Relaxed structures from a DFT study of these cases:
- trimethylgallium adsorbed on a full inhibitor layer of butanethiol (bound by BuSH → C4H9S* + ½ H2; 5.9 per nm²) on bare Mo(110)
- the reaction GaMe3 → GaMe2* + Me* (GaMe3 = trimethylgallium) at a full inhibitor layer of butanethiol (bound by BuSH → C4H9S* + ½ H2; 5.9 per nm²) on bare Mo(110)
- the reaction GaMe3 → C3H8Ga* + H* (by C-H scission; GaMe3 = trimethylgallium) at a full inhibitor layer of butanethiol (bound by BuSH → C4H9S* + ½ H2; 5.9 per nm²) on bare Mo(110)
- the reaction [C4H9S]* + GaMe3 → Me* + [C4H9S]GaMe2 (GaMe3 = trimethylgallium) at a full inhibitor layer of butanethiol (bound by BuSH → C4H9S* + ½ H2; 5.9 per nm²) on bare Mo(110)
- trimethylgallium adsorbed on a full inhibitor layer of butanethiol (bound by BuSH → C4H9S* + ½ H2; 5.9 per nm²), less one molecule per cell, on bare Mo(110)
- the reaction GaMe3 → GaMe2* + Me* (GaMe3 = trimethylgallium) at a full inhibitor layer of butanethiol (bound by BuSH → C4H9S* + ½ H2; 5.9 per nm²), less one molecule per cell, on bare Mo(110)
- the reaction GaMe3 → C3H8Ga* + H* (by C-H scission; GaMe3 = trimethylgallium) at a full inhibitor layer of butanethiol (bound by BuSH → C4H9S* + ½ H2; 5.9 per nm²), less one molecule per cell, on bare Mo(110)
- the reaction [C4H9S]* + GaMe3 → Me* + [C4H9S]GaMe2 (GaMe3 = trimethylgallium) at a full inhibitor layer of butanethiol (bound by BuSH → C4H9S* + ½ H2; 5.9 per nm²), less one molecule per cell, on bare Mo(110)

They can include metastable forms and reference structures, such as a clean host or a free molecule. Learned potentials proposed many of the starting structures, and made any amorphous part.

A slab (C39GaH90Mo88S9), relaxed in r2SCAN+rVV10 with the first 44 atoms held:
227
Lattice="12.9631 0 0 -6.1003 11.8623 0 0 0 32.5" pbc="T T F"
Mo 6.482 0 6
Mo 9.15 0.539 6
Mo 11.819 1.078 6
Mo 1.525 1.618 6
Mo 4.194 2.157 6
Mo 6.863 2.696 6
Mo 9.532 3.235 6
Mo -0.762 3.774 6
Mo 1.906 4.314 6
Mo 4.575 4.853 6
Mo 7.244 5.392 6
Mo -3.05 5.931 6
Mo -0.381 6.47 6
Mo 2.288 7.01 6
Mo 4.957 7.549 6
Mo 7.625 8.088 6
Mo -2.669 8.627 6
Mo 0 9.166 6
Mo 2.669 9.706 6
Mo 5.338 10.245 6
Mo -4.957 10.784 6
Mo -2.288 11.323 6
Mo 0 0 8.223
Mo 2.669 0.539 8.223
Mo 5.338 1.078 8.223
Mo 8.007 1.618 8.223
Mo 10.676 2.157 8.223
Mo 0.381 2.696 8.223
Mo 3.05 3.235 8.223
Mo 5.719 3.774 8.223
Mo 8.388 4.314 8.223
Mo -1.906 4.853 8.223
Mo 0.763 5.392 8.223
Mo 3.431 5.931 8.223
Mo 6.1 6.47 8.223
Mo 8.769 7.01 8.223
Mo -1.525 7.549 8.223
Mo 1.144 8.088 8.223
Mo 3.813 8.627 8.223
Mo 6.482 9.166 8.223
Mo -3.813 9.706 8.223
Mo -1.144 10.245 8.223
Mo 1.525 10.784 8.223
Mo 4.194 11.323 8.223
Mo 11.795 1.098 10.422
Mo 1.541 1.605 10.442
Mo 6.839 2.719 10.438
Mo 1.885 4.343 10.443
Mo -3.061 5.954 10.435
Mo 7.61 8.098 10.444
Mo 2.654 9.712 10.428
Mo 5.347 10.227 10.444
Mo -2.304 11.337 10.423
Mo 0.393 11.843 10.435
Mo 9.149 0.539 10.453
Mo 4.184 2.159 10.462
Mo 9.54 3.235 10.473
Mo -0.774 3.776 10.466
Mo 4.564 4.85 10.453
Mo 7.239 5.384 10.461
Mo -0.399 6.475 10.458
Mo 2.288 6.997 10.46
Mo 4.969 7.542 10.468
Mo -2.659 8.618 10.45
Mo 0.013 9.163 10.461
Mo -4.948 10.785 10.452
Mo 6.86 11.857 12.549
Mo 5.338 1.041 12.575
Mo 7.981 1.59 12.554
Mo 0.381 2.665 12.572
Mo 3.073 3.204 12.592
Mo 8.381 4.334 12.642
Mo -1.881 4.818 12.616
Mo 6.104 6.469 12.597
Mo 8.807 6.975 12.611
Mo 1.16 8.078 12.59
Mo 3.834 8.602 12.581
Mo -3.778 9.688 12.562
Mo -1.122 10.234 12.569
Mo 4.213 11.282 12.564
Mo 5.757 3.766 12.695
Mo 0.824 5.376 12.676
Mo 3.427 5.918 12.683
Mo -1.516 7.527 12.697
Mo 6.51 9.178 12.726
Mo 1.543 10.788 12.737
Mo 2.641 0.502 12.772
Mo 10.63 2.097 12.762
S 9.197 0.635 14.385
S 3.987 1.917 14.398
S -1.023 3.426 14.395
S 0.199 9.53 14.443
S -4.88 10.963 14.397
S 5.184 8.018 14.479
S -2.835 6.689 14.628
S 7.16 3.816 14.714
S 2.191 5.259 14.708
H 7.345 6.117 15.517
H 2.349 7.524 15.599
H -2.652 8.919 15.583
H 5.162 10.043 15.739
H 0.163 11.462 15.819
H 1.03 0.882 15.932
C 7.073 5.165 15.982
C 2.094 6.554 16.033
C -2.903 7.941 16.003
H 8.98 2.277 16.058
H 3.961 3.573 16.059
H -1.105 5.019 16.111
C 5.064 9.002 16.062
C 0.084 10.404 16.085
C -5.06 11.667 16.115
C 9.039 1.191 16.153
C 3.909 2.487 16.166
C -1.125 3.93 16.174
H 6.029 5.222 16.308
H -3.946 7.96 16.332
H 1.049 6.583 16.357
H 4.04 8.845 16.409
H -0.936 10.216 16.432
H 6.908 11.364 16.449
H 8.06 0.834 16.48
H 2.907 2.232 16.517
H 10.846 3.629 16.519
H 11.118 1.007 16.646
H 5.971 2.11 16.604
H 0.948 3.571 16.581
H 9.033 4.807 16.744
H 7.086 8.779 16.728
H 2.117 10.151 16.715
H -2.999 11.476 16.671
H 4.057 6.203 16.813
H -0.936 7.556 16.755
C 10.145 0.761 17.09
C 4.997 1.979 17.089
C -0.019 3.419 17.074
C 8.004 4.798 17.125
C -1.971 7.514 17.12
C 6.074 8.615 17.118
C 1.109 9.982 17.114
C -3.986 11.265 17.102
H -0.129 2.344 17.249
C 3.02 6.148 17.168
H 4.027 11.536 17.226
H 4.873 0.909 17.283
H 5.993 7.545 17.328
H 1.025 8.907 17.301
H -4.026 10.186 17.276
H 7.798 3.768 17.44
H 2.84 5.095 17.416
H -2.166 6.464 17.367
H 8.117 6.744 18.036
H 1.992 1.231 18.22
H 5.099 3.828 18.173
H 0.094 5.242 18.198
H 3.025 8.039 18.198
H -1.945 9.403 18.157
H 5.951 10.481 18.179
H 0.998 11.828 18.205
H 10.02 2.545 18.283
C 7.903 5.714 18.337
C 1.944 0.156 18.421
C 9.99 1.461 18.442
C 4.962 2.764 18.402
C -0.053 4.175 18.404
C 2.859 6.983 18.432
C -2.107 8.346 18.386
C 5.876 9.412 18.405
C 0.926 10.757 18.418
H 6.871 5.712 18.707
H 8.993 1.246 18.843
H 3.964 2.676 18.848
H -1.056 4.085 18.838
H 1.821 6.91 18.779
H -3.135 8.27 18.759
H 4.855 9.253 18.77
H -0.093 10.597 18.789
H -5.164 11.831 18.809
H 7.012 2.376 18.993
H 1.989 3.745 18.989
H 12.048 1.227 19.077
H 9.883 5.288 19.104
H -0.103 7.967 19.133
H 2.952 10.509 19.148
H -2.114 11.786 19.115
H 4.843 6.619 19.219
H 7.894 9.204 19.165
C 6.007 2.324 19.418
C 0.983 3.702 19.414
C 11.042 1.067 19.469
C 8.848 5.299 19.457
C 3.802 6.551 19.546
C -1.139 7.912 19.475
C 6.867 9.058 19.506
C 1.926 10.386 19.504
C -3.133 11.656 19.488
H 10.956 0.013 19.743
H 5.838 1.296 19.745
H 0.796 2.671 19.723
H -1.328 6.865 19.75
H 8.616 4.294 19.819
H 3.615 5.514 19.839
H 6.765 8.015 19.812
H 1.807 9.347 19.82
H -3.239 10.618 19.809
H 5.988 2.963 20.304
H 0.973 4.324 20.312
H 8.796 5.981 20.31
H 2.856 0.427 20.371
H 10.945 1.659 20.383
H 3.69 7.175 20.436
H -1.228 8.538 20.366
H 6.719 9.683 20.39
H 1.804 11.019 20.387
H -1.612 4.391 20.942
H 1.214 6.659 21.201
C -1.624 4.64 22.006
C 0.795 7.006 22.149
H -3.293 7.822 22.081
H 0.956 8.082 22.222
Ga -1.104 6.518 22.279
H 10.336 4.433 22.383
H -0.916 3.967 22.496
C -2.476 7.819 22.807
H 1.368 6.52 22.944
H -2.089 8.835 22.893
H -2.912 7.538 23.77

A slab (C39GaH90Mo88S9), relaxed in r2SCAN+rVV10 with the first 44 atoms held:
227
Lattice="12.9631 0 0 -6.1003 11.8623 0 0 0 32.5" pbc="T T F"
Mo 6.482 0 6
Mo 9.15 0.539 6
Mo 11.819 1.078 6
Mo 1.525 1.618 6
Mo 4.194 2.157 6
Mo 6.863 2.696 6
Mo 9.532 3.235 6
Mo -0.762 3.774 6
Mo 1.906 4.314 6
Mo 4.575 4.853 6
Mo 7.244 5.392 6
Mo -3.05 5.931 6
Mo -0.381 6.47 6
Mo 2.288 7.01 6
Mo 4.957 7.549 6
Mo 7.625 8.088 6
Mo -2.669 8.627 6
Mo 0 9.166 6
Mo 2.669 9.706 6
Mo 5.338 10.245 6
Mo -4.957 10.784 6
Mo -2.288 11.323 6
Mo 0 0 8.223
Mo 2.669 0.539 8.223
Mo 5.338 1.078 8.223
Mo 8.007 1.618 8.223
Mo 10.676 2.157 8.223
Mo 0.381 2.696 8.223
Mo 3.05 3.235 8.223
Mo 5.719 3.774 8.223
Mo 8.388 4.314 8.223
Mo -1.906 4.853 8.223
Mo 0.763 5.392 8.223
Mo 3.431 5.931 8.223
Mo 6.1 6.47 8.223
Mo 8.769 7.01 8.223
Mo -1.525 7.549 8.223
Mo 1.144 8.088 8.223
Mo 3.813 8.627 8.223
Mo 6.482 9.166 8.223
Mo -3.813 9.706 8.223
Mo -1.144 10.245 8.223
Mo 1.525 10.784 8.223
Mo 4.194 11.323 8.223
Mo 9.149 0.543 10.447
Mo 11.796 1.099 10.423
Mo 1.546 1.607 10.445
Mo 6.838 2.718 10.433
Mo 1.887 4.346 10.445
Mo 9.899 5.941 10.441
Mo 7.613 8.094 10.449
Mo -2.655 8.621 10.441
Mo 2.653 9.716 10.425
Mo 5.351 10.223 10.439
Mo -4.951 10.786 10.448
Mo -2.304 11.335 10.426
Mo 0.392 11.846 10.436
Mo 4.181 2.163 10.467
Mo 9.551 3.246 10.497
Mo -0.764 3.767 10.463
Mo 4.558 4.857 10.451
Mo 7.241 5.378 10.454
Mo -0.415 6.465 10.477
Mo 2.286 7.001 10.461
Mo 4.966 7.543 10.467
Mo 0.015 9.17 10.458
Mo 6.855 11.86 12.539
Mo 5.332 1.041 12.578
Mo 7.969 1.596 12.558
Mo 0.373 2.678 12.569
Mo 3.085 3.207 12.603
Mo 6.108 6.47 12.602
Mo 8.768 6.983 12.59
Mo -1.516 7.53 12.625
Mo 1.156 8.086 12.595
Mo 3.836 8.609 12.576
Mo -3.764 9.684 12.562
Mo -1.122 10.236 12.586
Mo 4.213 11.279 12.561
Mo 5.76 3.774 12.681
Mo 8.357 4.323 12.658
Mo 0.831 5.393 12.671
Mo 3.428 5.92 12.701
Mo 6.51 9.184 12.738
Mo 1.553 10.797 12.728
Mo 2.62 0.496 12.769
Mo 10.617 2.094 12.755
Mo -1.904 4.847 12.75
S 9.188 0.605 14.371
S 3.932 1.855 14.4
S -1.008 3.339 14.419
S 5.18 7.946 14.447
S 0.259 9.573 14.435
S -4.915 10.887 14.36
S -2.806 6.414 14.515
S 7.14 3.698 14.707
S 2.173 5.218 14.711
H 2.356 7.467 15.631
H -2.193 8.48 15.579
H 7.348 5.936 15.671
H -0.902 7.278 15.736
C -1.978 7.441 15.846
H 5.197 9.873 15.831
H 0.253 11.469 15.86
H 0.996 0.662 16.045
C 9.104 1.146 16.146
H 9.111 2.234 16.066
H 3.808 3.433 16.135
H -0.865 5.008 16.074
C 7.015 4.968 16.054
C 2.089 6.495 16.054
C 5.105 8.816 16.096
C 0.179 10.404 16.095
C -5.049 11.436 16.13
C 3.805 2.342 16.189
C -1.038 3.937 16.174
H 5.955 5.038 16.315
H 1.044 6.538 16.38
H 8.114 0.846 16.499
H 2.815 2.023 16.52
H 10.903 3.781 16.529
H 4.089 8.644 16.458
H -0.833 10.206 16.46
H 6.949 11.069 16.484
H 11.181 0.841 16.573
H 5.88 2.02 16.617
H 0.985 3.425 16.623
H -2.957 11.273 16.557
H 7.144 8.51 16.69
H 2.222 10.136 16.686
H 8.911 4.515 16.926
H 4.037 6.094 16.852
C 10.21 0.641 17.044
C -3.91 10.998 17.025
C 4.91 1.836 17.094
C -0.001 3.325 17.089
C 6.138 8.375 17.108
H -3.908 9.906 17.123
C 1.221 9.949 17.092
H 4.825 0.755 17.238
H -0.189 2.255 17.229
C 7.856 4.485 17.225
C 2.995 6.069 17.196
C -2.458 7.111 17.244
H 1.14 8.869 17.239
H 4.039 11.417 17.168
H 6.027 7.305 17.307
H -3.517 7.378 17.339
H 7.626 3.431 17.419
H 2.784 5.022 17.446
H -2.391 6.034 17.426
H -0.574 7.623 18.144
H -1.733 8.933 18.13
H 3.056 7.962 18.215
H 6.071 10.231 18.189
H 1.118 11.752 18.25
H 2.095 0.883 18.266
H 10.228 2.411 18.262
H 4.957 3.631 18.267
H 0.16 5.109 18.276
H 7.885 6.329 18.327
C -1.635 7.855 18.292
C 10.132 1.329 18.408
C 4.845 2.554 18.443
C -0.014 4.038 18.442
C 5.995 9.161 18.411
C 1.042 10.674 18.424
C -4.036 11.658 18.398
C 7.673 5.274 18.514
C 2.84 6.916 18.451
H 9.132 1.175 18.831
H 6.622 5.224 18.825
H 1.791 6.894 18.772
H 4.987 9.011 18.812
H 0.021 10.502 18.784
H -5.024 11.434 18.814
H 3.847 2.421 18.875
H -1.018 3.958 18.879
H 12.185 0.94 18.981
H 6.894 2.145 19.029
H 2.023 3.574 18.994
H -1.966 11.411 18.985
H 8.037 8.866 19.068
H 3.06 10.35 19.151
H 9.618 4.79 19.338
H 4.788 6.495 19.297
C 11.18 0.85 19.401
C 5.887 2.087 19.45
C 1.02 3.498 19.419
C -2.965 11.235 19.391
C 7.023 8.788 19.47
C 2.03 10.26 19.505
C 8.566 4.764 19.637
C 3.736 6.455 19.592
H -3.044 10.173 19.63
H 5.715 1.052 19.75
H 0.835 2.447 19.652
C -2.031 7.515 19.721
H 4.927 11.663 19.664
H 6.883 7.763 19.818
H 1.874 9.223 19.81
H 8.329 3.731 19.897
H 3.51 5.424 19.878
H -1.843 6.451 19.915
H -3.095 7.688 19.904
H 11.15 1.433 20.324
H 6.959 9.448 20.338
H -3.046 11.793 20.326
H 5.869 2.704 20.351
H 1.014 4.054 20.358
H -1.464 8.11 20.44
H 1.929 10.888 20.393
H 8.466 5.369 20.542
H 3.612 7.081 20.479
H 0.853 6.454 20.825
H -1.365 3.787 21.079
C 0.673 6.586 21.895
C -1.694 4.161 22.049
H 10.192 4.016 22.132
H 0.866 7.631 22.146
Ga -1.159 6.03 22.341
H 1.41 5.968 22.415
H -1.211 3.535 22.808
H -3.417 7.147 22.829
C -2.408 7.252 23.233
H -2.105 8.296 23.151
H -2.465 7.003 24.297

A slab (C39GaH90Mo88S9), relaxed in r2SCAN+rVV10 with the first 44 atoms held:
227
Lattice="12.9631 0 0 -6.1003 11.8623 0 0 0 32.5" pbc="T T F"
Mo 6.482 0 6
Mo 9.15 0.539 6
Mo 11.819 1.078 6
Mo 1.525 1.618 6
Mo 4.194 2.157 6
Mo 6.863 2.696 6
Mo 9.532 3.235 6
Mo -0.762 3.774 6
Mo 1.906 4.314 6
Mo 4.575 4.853 6
Mo 7.244 5.392 6
Mo -3.05 5.931 6
Mo -0.381 6.47 6
Mo 2.288 7.01 6
Mo 4.957 7.549 6
Mo 7.625 8.088 6
Mo -2.669 8.627 6
Mo 0 9.166 6
Mo 2.669 9.706 6
Mo 5.338 10.245 6
Mo -4.957 10.784 6
Mo -2.288 11.323 6
Mo 0 0 8.223
Mo 2.669 0.539 8.223
Mo 5.338 1.078 8.223
Mo 8.007 1.618 8.223
Mo 10.676 2.157 8.223
Mo 0.381 2.696 8.223
Mo 3.05 3.235 8.223
Mo 5.719 3.774 8.223
Mo 8.388 4.314 8.223
Mo -1.906 4.853 8.223
Mo 0.763 5.392 8.223
Mo 3.431 5.931 8.223
Mo 6.1 6.47 8.223
Mo 8.769 7.01 8.223
Mo -1.525 7.549 8.223
Mo 1.144 8.088 8.223
Mo 3.813 8.627 8.223
Mo 6.482 9.166 8.223
Mo -3.813 9.706 8.223
Mo -1.144 10.245 8.223
Mo 1.525 10.784 8.223
Mo 4.194 11.323 8.223
Mo 11.791 1.099 10.399
Mo 1.563 1.612 10.439
Mo -0.749 3.79 10.442
Mo 1.899 4.344 10.44
Mo 4.566 4.855 10.445
Mo 9.894 5.945 10.411
Mo 7.59 8.094 10.412
Mo -2.674 8.614 10.435
Mo 2.655 9.714 10.411
Mo 5.329 10.226 10.446
Mo -4.959 10.78 10.414
Mo 6.488 0.012 10.457
Mo 9.167 0.565 10.493
Mo 4.183 2.162 10.471
Mo 6.857 2.689 10.508
Mo 9.526 3.222 10.486
Mo 7.237 5.375 10.451
Mo -0.397 6.477 10.485
Mo 2.259 6.992 10.498
Mo 4.965 7.557 10.457
Mo -0.01 9.135 10.482
Mo -2.259 11.331 10.483
Mo 0.409 2.642 12.512
Mo -1.952 4.809 12.542
Mo -3.822 9.643 12.499
Mo 6.858 11.845 12.502
Mo 3.081 3.253 12.643
Mo 3.473 5.919 12.593
Mo 6.095 6.493 12.588
Mo 8.775 6.967 12.555
Mo 1.186 8.082 12.633
Mo 3.809 8.625 12.634
Mo -1.187 10.156 12.637
Mo 1.509 10.762 12.562
Mo 4.214 11.285 12.587
Mo 2.593 0.458 12.712
Mo 10.781 2.196 12.722
Mo 5.785 3.791 12.655
Mo 8.382 4.34 12.692
Mo -1.553 7.484 12.733
Mo 6.517 9.197 12.717
Mo 5.344 1.056 12.752
Mo 8.1 1.549 12.817
Mo 0.762 5.326 12.886
S 3.681 1.763 14.395
S -0.763 3.736 14.372
C 0.16 7.067 14.41
S -4.971 10.882 14.354
S 9.884 0.862 14.498
S 5.26 8.037 14.465
H -2.266 9.826 14.538
S 6.818 0.416 14.553
S 2.518 4.931 14.62
S -3.086 6.513 14.633
S 7.097 3.8 14.725
H 1.021 7.613 14.838
Ga 0.547 9.85 14.825
H 0.258 6.081 14.89
H -0.759 7.489 14.854
C -1.439 10.08 15.233
H 2.911 7.123 15.546
H 7.233 6.051 15.635
H -1.65 11.082 15.599
H 1.01 0.853 15.841
H -3.453 8.646 15.777
H 5.58 9.945 15.862
C 3.012 6.129 15.978
H -1.547 9.363 16.046
C -5.353 11.67 15.999
H 11.32 1.847 16.093
C 6.97 5.08 16.054
H 4.082 5.954 16.107
C -3.448 7.608 16.106
C 5.156 8.968 16.086
H 6.524 11.621 16.067
C 10.323 1.438 16.21
C 3.295 1.954 16.182
H 2.272 2.337 16.174
C -1.038 4.216 16.165
H -0.889 5.295 16.177
C 7.033 0.879 16.349
H 10.861 4.046 16.328
H 4.086 9.102 16.252
H 7 1.969 16.354
H 9.625 2.26 16.393
H 5.918 5.106 16.351
H 8.496 7.351 16.393
H 2.159 8.582 16.364
H 8.058 0.574 16.532
C 1.409 9.344 16.547
H 3.29 0.947 16.601
H 4.044 3.906 16.624
H 5.242 2.656 16.813
H 8.895 4.673 16.904
H -1.45 7.428 16.913
C 4.189 2.885 16.976
H 0.873 3.721 17.003
H 1.911 10.184 17.029
H -3.598 10.988 17.035
H 1.206 6.236 17.147
H 6.896 8.227 17.099
H -0.323 2.468 17.24
C -0.182 3.553 17.224
C 7.846 4.663 17.225
H 0.671 8.936 17.248
H -0.08 11.028 17.192
C -4.677 11.07 17.209
H 3.392 11.562 17.243
C 10.301 0.429 17.348
H 5.112 0.641 17.319
C 2.26 5.965 17.285
C -2.49 7.35 17.257
C 5.818 8.295 17.267
H 5.115 11.696 17.337
C 6.119 0.233 17.374
H 5.462 7.266 17.352
H -5.028 10.046 17.366
H 7.619 3.622 17.488
H 2.277 4.915 17.59
H -2.61 6.318 17.604
H -2.477 9.328 18.104
H 2.806 7.857 18.162
H 1.579 1.053 18.296
H 8.005 6.541 18.269
C 2.86 6.797 18.417
C -2.686 8.304 18.432
C 1.16 0.055 18.453
C 3.842 2.774 18.459
C 7.671 5.521 18.471
H 3.924 6.558 18.501
H 6.008 10.038 18.506
H 0.08 0.206 18.564
H 2.783 3.014 18.592
C -0.546 4.134 18.593
H -0.3 5.201 18.605
C 5.541 9.051 18.565
H 4.465 9.238 18.647
C 10.181 1.159 18.685
H 9.237 1.716 18.695
H 10.968 1.915 18.744
H -1.635 4.081 18.707
H 6.606 5.598 18.705
H -3.738 8.299 18.74
H 7.699 0.024 18.8
C 6.68 0.42 18.782
H 3.947 1.73 18.774
H 6.765 1.488 19.015
H 4.539 4.717 19.112
H 5.749 3.445 19.236
H -0.743 8.006 19.335
C 4.686 3.663 19.356
H 9.49 4.904 19.477
C -1.798 7.955 19.617
H -0.331 10.508 19.617
H -3.302 11.134 19.634
H 1.201 3.506 19.723
C 8.418 4.969 19.676
H 1.119 6.793 19.714
C -4.375 11.313 19.729
H -0.146 2.378 19.811
C 0.114 3.439 19.775
C 2.186 6.561 19.76
H 7.104 8.148 19.779
C 6.028 8.339 19.82
C -0.244 11.573 19.846
H 4.845 0.119 19.909
C 10.265 0.25 19.904
H 8.072 3.961 19.927
H 5.532 7.373 19.948
H 3.426 11.307 19.856
H -1.997 6.94 19.973
H -4.846 10.353 19.953
H 5.148 11.644 19.983
H 2.282 5.518 20.074
H 4.432 3.526 20.409
H 2.628 7.185 20.54
H -1.951 8.641 20.454
H 1.568 0.11 20.586
H 8.281 5.599 20.559
H -0.197 3.891 20.719
H 5.829 8.936 20.712
H 10.089 0.811 20.824
H 0.212 11.669 20.834

A slab (C36H81Mo88S9), relaxed in r2SCAN+rVV10 with the first 44 atoms held:
214
Lattice="12.9631 0 0 -6.1003 11.8623 0 0 0 27.5" pbc="T T F"
Mo 6.482 0 6
Mo 9.15 0.539 6
Mo 11.819 1.078 6
Mo 1.525 1.618 6
Mo 4.194 2.157 6
Mo 6.863 2.696 6
Mo 9.532 3.235 6
Mo -0.762 3.774 6
Mo 1.906 4.314 6
Mo 4.575 4.853 6
Mo 7.244 5.392 6
Mo -3.05 5.931 6
Mo -0.381 6.47 6
Mo 2.288 7.01 6
Mo 4.957 7.549 6
Mo 7.625 8.088 6
Mo -2.669 8.627 6
Mo 0 9.166 6
Mo 2.669 9.706 6
Mo 5.338 10.245 6
Mo -4.957 10.784 6
Mo -2.288 11.323 6
Mo 0 0 8.223
Mo 2.669 0.539 8.223
Mo 5.338 1.078 8.223
Mo 8.007 1.618 8.223
Mo 10.676 2.157 8.223
Mo 0.381 2.696 8.223
Mo 3.05 3.235 8.223
Mo 5.719 3.774 8.223
Mo 8.388 4.314 8.223
Mo -1.906 4.853 8.223
Mo 0.763 5.392 8.223
Mo 3.431 5.931 8.223
Mo 6.1 6.47 8.223
Mo 8.769 7.01 8.223
Mo -1.525 7.549 8.223
Mo 1.144 8.088 8.223
Mo 3.813 8.627 8.223
Mo 6.482 9.166 8.223
Mo -3.813 9.706 8.223
Mo -1.144 10.245 8.223
Mo 1.525 10.784 8.223
Mo 4.194 11.323 8.223
Mo 9.159 0.531 10.442
Mo 11.809 1.097 10.413
Mo 4.217 2.139 10.447
Mo 7.258 5.377 10.438
Mo -3.043 5.934 10.448
Mo 4.956 7.548 10.44
Mo 7.598 8.12 10.406
Mo 2.648 9.724 10.414
Mo -2.295 11.334 10.424
Mo 6.503 0.006 10.475
Mo 1.556 1.623 10.461
Mo 6.873 2.709 10.46
Mo 9.524 3.234 10.524
Mo -0.745 3.774 10.457
Mo 1.915 4.324 10.455
Mo 4.535 4.855 10.465
Mo -0.411 6.477 10.457
Mo 2.279 7.016 10.47
Mo -2.658 8.633 10.454
Mo -0.012 9.15 10.469
Mo 5.349 10.245 10.455
Mo -4.966 10.775 10.453
Mo 6.135 6.469 12.546
Mo 8.765 7.06 12.512
Mo 3.774 8.646 12.54
Mo 2.674 0.504 12.619
Mo 5.308 1.029 12.611
Mo 10.689 2.12 12.614
Mo 0.395 2.627 12.605
Mo 5.786 3.774 12.568
Mo 0.814 5.409 12.582
Mo 1.162 8.081 12.593
Mo -3.821 9.71 12.58
Mo -1.114 10.219 12.604
Mo 1.521 10.782 12.624
Mo 4.209 11.348 12.597
Mo 6.865 11.844 12.593
Mo 8.455 4.421 12.744
Mo -1.781 4.793 12.704
Mo 6.439 9.138 12.749
Mo 7.999 1.609 12.795
Mo 3.05 3.222 12.781
Mo 3.531 5.99 12.767
Mo -1.554 7.519 12.768
S 4.943 7.622 14.346
S 7.16 3.217 14.419
S 2.223 4.779 14.406
S 9.805 6.055 14.382
S -5.342 10.519 14.439
S 8.854 0.005 14.497
S 3.806 1.611 14.502
S -1.059 3.131 14.494
S -0.516 8.926 14.542
H 11.144 1.291 15.843
H 1.719 10.1 15.772
H -2.079 10.137 15.872
H -3.382 11.822 15.877
C 2.889 1.029 16.014
H 1.92 1.533 15.96
C 11.205 2.366 16.035
H 8.147 5.576 16.009
H -2.416 8.405 15.952
C -1.628 9.155 16.033
H 5.836 10.768 16
C 1.99 11.127 16.033
H 10.187 2.754 16.113
C 9.018 6.233 16.065
H 8.663 7.267 16.08
C 4.595 7.936 16.148
C 6.918 10.853 16.134
H 5.77 2.525 16.159
C 6.61 3.222 16.176
C 2.28 4.48 16.217
H 3.509 8.059 16.189
H 1.067 11.694 16.194
H 0.284 0.042 16.321
H 6.212 4.229 16.337
H 1.777 3.52 16.354
H 5.058 8.902 16.354
H 3.336 4.36 16.473
H 0.551 5.638 16.705
H 4.645 5.908 16.84
H 2.052 6.533 16.836
H 8.087 1.887 16.98
C 1.596 5.556 17.032
H 6.176 6.756 16.997
H 3.801 10.556 17.029
C 5.09 6.874 17.102
H 7.199 8.929 17.066
H 0.064 2.231 17.165
C 7.614 2.838 17.241
H 10.27 4.892 17.186
C 7.451 9.98 17.25
C 2.922 11.178 17.229
H 4.532 0.692 17.348
C 3.631 1.32 17.302
H 3.977 2.359 17.313
C -0.931 2.681 17.267
H 8.416 3.581 17.294
H -0.773 3.764 17.343
C 9.894 5.918 17.257
H -2.188 6.57 17.264
H -0.082 9.831 17.34
H -4.418 10.032 17.266
H 9.396 0.334 17.375
C -0.888 9.094 17.35
H -0.41 8.114 17.471
H 1.83 9.696 18.346
H 11.213 1.084 18.445
H -2.3 10.35 18.356
H 2.368 0.065 18.514
C 2.766 1.084 18.534
H 1.899 1.751 18.48
H 6.181 1.907 18.536
C 11.358 2.166 18.534
C 1.67 5.22 18.519
H 8.25 5.396 18.535
C 9.095 6.094 18.547
C 4.744 7.24 18.544
H -2.624 8.643 18.544
C -1.816 9.382 18.528
C 2.233 10.702 18.506
H 10.355 2.601 18.594
C 6.908 2.723 18.593
H 8.653 7.097 18.556
H 3.657 7.35 18.632
H 5.793 10.338 18.567
C 6.884 10.43 18.595
H 1.261 4.216 18.678
H 1.365 11.347 18.694
H -5.881 11.5 18.723
H 6.323 3.634 18.763
H 2.72 5.171 18.825
H 5.164 8.226 18.765
H -0.136 6.248 19.109
H 1.32 7.23 19.259
H 4.844 5.238 19.377
C 0.921 6.219 19.386
H 6.337 6.159 19.541
H 8.437 1.59 19.634
C 5.248 6.236 19.57
H 3.919 9.93 19.63
H 7.252 8.592 19.698
C 3.138 10.686 19.731
C 3.517 1.32 19.838
H 0.138 1.983 19.819
C -0.839 2.473 19.813
C 7.84 2.493 19.773
H 10.404 4.906 19.804
C 9.918 5.885 19.809
C 7.445 9.665 19.786
H 4.372 0.643 19.925
H 3.899 2.343 19.889
H 8.531 3.33 19.904
H -0.668 3.547 19.925
H -2.263 6.642 19.897
C -1.109 9.408 19.877
H -4.435 9.797 19.86
H -0.328 10.172 19.894
H 3.631 11.65 19.881
H -0.633 8.45 20.097
H 0.984 5.965 20.447
H 4.958 6.521 20.584
H 2.573 10.455 20.637
H 2.874 1.158 20.706
H 11.577 2.13 20.694
H 7.276 2.38 20.702
H 9.297 5.945 20.706
H -1.807 9.628 20.689
H 7 10.006 20.723
